Relaxed structures from a DFT study of cyclo[C(CHC)CHCHCHCHCH] adsorbed on Ru(10-11)

They can include metastable forms and reference structures, such as a clean host or a free molecule. Learned potentials proposed many of the starting structures, and made any amorphous part.

A slab (C8H6Ru56), relaxed in rev-vdW-DF2 with the first 28 atoms held:
70
Lattice="9.7555 0 0 -4.8777 9.4871 0 0 0 22.5" pbc="T T F"
Ru 3.493 0 6
Ru 8.371 1.355 6
Ru 3.493 2.711 6
Ru -1.385 4.066 6
Ru 3.493 5.421 6
Ru -1.385 6.777 6
Ru 3.493 8.132 6
Ru 0.866 0 6.343
Ru 5.743 1.355 6.343
Ru 0.866 2.711 6.343
Ru 5.744 4.066 6.343
Ru 0.866 5.421 6.343
Ru 5.744 6.777 6.343
Ru 0.866 8.132 6.343
Ru 7.241 0 8.058
Ru 2.363 1.355 8.058
Ru 7.241 2.711 8.058
Ru 2.363 4.066 8.058
Ru -2.515 5.421 8.058
Ru 2.363 6.777 8.058
Ru -2.515 8.132 8.058
Ru 4.614 0 8.401
Ru -0.264 1.355 8.401
Ru 4.614 2.711 8.401
Ru -0.264 4.066 8.401
Ru 4.614 5.421 8.401
Ru -0.264 6.777 8.401
Ru 4.614 8.132 8.401
Ru 1.206 0.013 10.14
Ru 6.102 1.356 10.136
Ru 1.207 2.727 10.132
Ru 1.223 5.423 10.136
Ru 6.109 6.782 10.148
Ru 6.116 4.077 10.154
Ru 1.217 8.129 10.154
Ru 8.344 0.003 10.483
Ru 3.474 1.374 10.484
Ru 8.333 2.712 10.481
Ru 3.508 4.085 10.465
Ru -1.407 5.438 10.472
Ru 3.502 6.761 10.504
Ru -1.414 8.148 10.485
Ru 0.103 1.366 12.141
Ru 0.13 4.059 12.12
Ru 0.154 6.774 12.126
Ru 4.994 8.176 12.132
Ru 0.12 9.471 12.138
Ru 4.985 2.712 12.197
Ru 5.035 5.465 12.229
Ru 2.323 0.053 12.404
Ru 7.221 1.302 12.423
Ru 2.313 2.675 12.443
Ru 2.34 8.128 12.422
Ru 2.365 5.434 12.474
Ru -2.451 6.87 12.527
Ru 7.337 3.987 12.571
C 3.667 3.974 13.307
C 4.626 3.456 14.251
C 5.543 5.764 14.401
C 5.788 4.331 14.465
C -1.543 4.704 14.527
C -1.755 6.155 14.53
C -3.087 6.673 14.591
C 7.105 3.82 14.715
H -0.539 4.342 14.777
H 4.567 6.1 14.764
H 4.415 2.638 14.948
H -0.929 6.778 14.885
H 7.24 2.795 15.069
H -3.278 7.644 15.05

A slab (C8H6Ru56), relaxed in rev-vdW-DF2 with the first 28 atoms held:
70
Lattice="9.7555 0 0 -4.8777 9.4871 0 0 0 22.5" pbc="T T F"
Ru 3.493 0 6
Ru 8.371 1.355 6
Ru 3.493 2.711 6
Ru -1.385 4.066 6
Ru 3.493 5.421 6
Ru -1.385 6.777 6
Ru 3.493 8.132 6
Ru 0.866 0 6.343
Ru 5.743 1.355 6.343
Ru 0.866 2.711 6.343
Ru 5.744 4.066 6.343
Ru 0.866 5.421 6.343
Ru 5.744 6.777 6.343
Ru 0.866 8.132 6.343
Ru 7.241 0 8.058
Ru 2.363 1.355 8.058
Ru 7.241 2.711 8.058
Ru 2.363 4.066 8.058
Ru -2.515 5.421 8.058
Ru 2.363 6.777 8.058
Ru -2.515 8.132 8.058
Ru 4.614 0 8.401
Ru -0.264 1.355 8.401
Ru 4.614 2.711 8.401
Ru -0.264 4.066 8.401
Ru 4.614 5.421 8.401
Ru -0.264 6.777 8.401
Ru 4.614 8.132 8.401
Ru 1.238 0.013 10.126
Ru 6.09 1.363 10.133
Ru 6.094 4.069 10.137
Ru 1.22 5.422 10.149
Ru 6.085 6.781 10.138
Ru 1.209 8.138 10.146
Ru 1.242 2.715 10.166
Ru 8.345 0.012 10.479
Ru 3.497 1.366 10.477
Ru 8.34 2.712 10.506
Ru 3.494 4.07 10.491
Ru -1.412 5.419 10.486
Ru 3.472 6.79 10.489
Ru -1.405 8.13 10.491
Ru 4.987 5.472 12.15
Ru 0.131 6.779 12.14
Ru 5.005 8.155 12.133
Ru 0.115 9.462 12.132
Ru 0.143 1.337 12.174
Ru 5.003 2.707 12.182
Ru 0.12 4.109 12.17
Ru 2.365 5.484 12.423
Ru -2.54 6.835 12.4
Ru 2.341 8.112 12.415
Ru -2.513 9.451 12.415
Ru 7.259 1.287 12.525
Ru 2.387 2.722 12.508
Ru 7.258 4.157 12.551
C 0.698 2.656 13.592
C -0.116 3.535 14.347
C 5.354 2.726 14.354
C 6.306 1.628 14.536
C -1.563 3.27 14.468
C 5.88 4.079 14.474
C 7.71 1.888 14.561
H 4.338 2.568 14.738
C 7.264 4.342 14.704
H 5.161 4.888 14.662
H 5.929 0.691 14.952
H 8.393 1.153 14.994
H 0.319 4.318 14.98
H -2.15 5.322 15.05

A slab (C8H6Ru56), relaxed in rev-vdW-DF2 with the first 28 atoms held:
70
Lattice="9.7555 0 0 -4.8777 9.4871 0 0 0 22.5" pbc="T T F"
Ru 3.493 0 6
Ru 8.371 1.355 6
Ru 3.493 2.711 6
Ru -1.385 4.066 6
Ru 3.493 5.421 6
Ru -1.385 6.777 6
Ru 3.493 8.132 6
Ru 0.866 0 6.343
Ru 5.743 1.355 6.343
Ru 0.866 2.711 6.343
Ru 5.744 4.066 6.343
Ru 0.866 5.421 6.343
Ru 5.744 6.777 6.343
Ru 0.866 8.132 6.343
Ru 7.241 0 8.058
Ru 2.363 1.355 8.058
Ru 7.241 2.711 8.058
Ru 2.363 4.066 8.058
Ru -2.515 5.421 8.058
Ru 2.363 6.777 8.058
Ru -2.515 8.132 8.058
Ru 4.614 0 8.401
Ru -0.264 1.355 8.401
Ru 4.614 2.711 8.401
Ru -0.264 4.066 8.401
Ru 4.614 5.421 8.401
Ru -0.264 6.777 8.401
Ru 4.614 8.132 8.401
Ru 1.229 0.005 10.129
Ru 6.108 4.077 10.133
Ru 1.226 8.139 10.147
Ru 6.092 1.364 10.152
Ru 1.216 2.719 10.151
Ru 1.219 5.426 10.158
Ru 6.105 6.783 10.157
Ru 8.362 0.002 10.483
Ru 3.471 1.378 10.488
Ru 8.352 2.726 10.495
Ru 3.481 4.076 10.49
Ru -1.383 5.428 10.49
Ru 3.473 6.787 10.452
Ru -1.381 8.126 10.491
Ru 4.981 0.041 12.141
Ru 0.115 1.335 12.13
Ru 5.013 2.723 12.148
Ru 0.122 4.026 12.226
Ru 4.997 5.461 12.216
Ru 0.127 6.836 12.207
Ru 5.028 8.108 12.203
Ru 2.321 0.006 12.417
Ru 7.206 1.367 12.418
Ru 2.376 2.644 12.417
Ru 7.176 4.068 12.438
Ru 2.411 5.356 12.474
Ru -2.519 6.799 12.458
Ru 2.411 8.218 12.456
C 3.715 6.794 13.368
C -0.903 6.175 14.147
C -0.785 4.708 14.176
C 0.514 4.116 14.397
C 0.273 6.988 14.356
C 2.814 7.25 14.402
C 1.71 4.959 14.542
C 1.592 6.384 14.472
H -1.868 6.604 14.522
H -1.661 4.146 14.562
H 0.157 8.024 14.688
H 0.551 3.114 14.833
H 2.59 4.534 15.032
H 3.054 7.973 15.192

A slab (C8H6Ru56), relaxed in rev-vdW-DF2 with the first 28 atoms held:
70
Lattice="9.7555 0 0 -4.8777 9.4871 0 0 0 22.5" pbc="T T F"
Ru 3.493 0 6
Ru 8.371 1.355 6
Ru 3.493 2.711 6
Ru -1.385 4.066 6
Ru 3.493 5.421 6
Ru -1.385 6.777 6
Ru 3.493 8.132 6
Ru 0.866 0 6.343
Ru 5.743 1.355 6.343
Ru 0.866 2.711 6.343
Ru 5.744 4.066 6.343
Ru 0.866 5.421 6.343
Ru 5.744 6.777 6.343
Ru 0.866 8.132 6.343
Ru 7.241 0 8.058
Ru 2.363 1.355 8.058
Ru 7.241 2.711 8.058
Ru 2.363 4.066 8.058
Ru -2.515 5.421 8.058
Ru 2.363 6.777 8.058
Ru -2.515 8.132 8.058
Ru 4.614 0 8.401
Ru -0.264 1.355 8.401
Ru 4.614 2.711 8.401
Ru -0.264 4.066 8.401
Ru 4.614 5.421 8.401
Ru -0.264 6.777 8.401
Ru 4.614 8.132 8.401
Ru 1.217 0.011 10.147
Ru 1.227 2.721 10.136
Ru 6.104 6.775 10.14
Ru 1.221 8.134 10.128
Ru 6.094 1.358 10.157
Ru 6.105 4.061 10.16
Ru 1.223 5.435 10.159
Ru 8.344 0.013 10.485
Ru 3.479 1.37 10.49
Ru 8.358 2.695 10.472
Ru 3.496 4.073 10.486
Ru -1.412 5.418 10.467
Ru 3.483 6.767 10.484
Ru -1.407 8.123 10.488
Ru 0.142 1.369 12.139
Ru 0.151 4.076 12.147
Ru 4.98 8.171 12.135
Ru 0.115 9.457 12.129
Ru 4.999 2.655 12.196
Ru 5.04 5.446 12.198
Ru 0.13 6.739 12.247
Ru 2.326 0.02 12.415
Ru 7.269 1.271 12.435
Ru 2.361 5.445 12.442
Ru 2.309 8.127 12.414
Ru 2.313 2.719 12.45
Ru -2.51 6.922 12.452
Ru 7.323 4.001 12.557
C -1.246 5.682 13.414
C 3.961 3.335 14.123
C 4.168 4.794 14.167
C 5.508 5.33 14.339
C 5.077 2.454 14.375
C -1.676 4.778 14.434
H 2.971 2.966 14.495
C 6.405 2.989 14.548
C 6.649 4.412 14.518
H 3.337 5.398 14.584
H 4.877 1.437 14.72
H 5.607 6.332 14.769
H 7.182 2.334 14.959
H -0.959 4.196 15.028
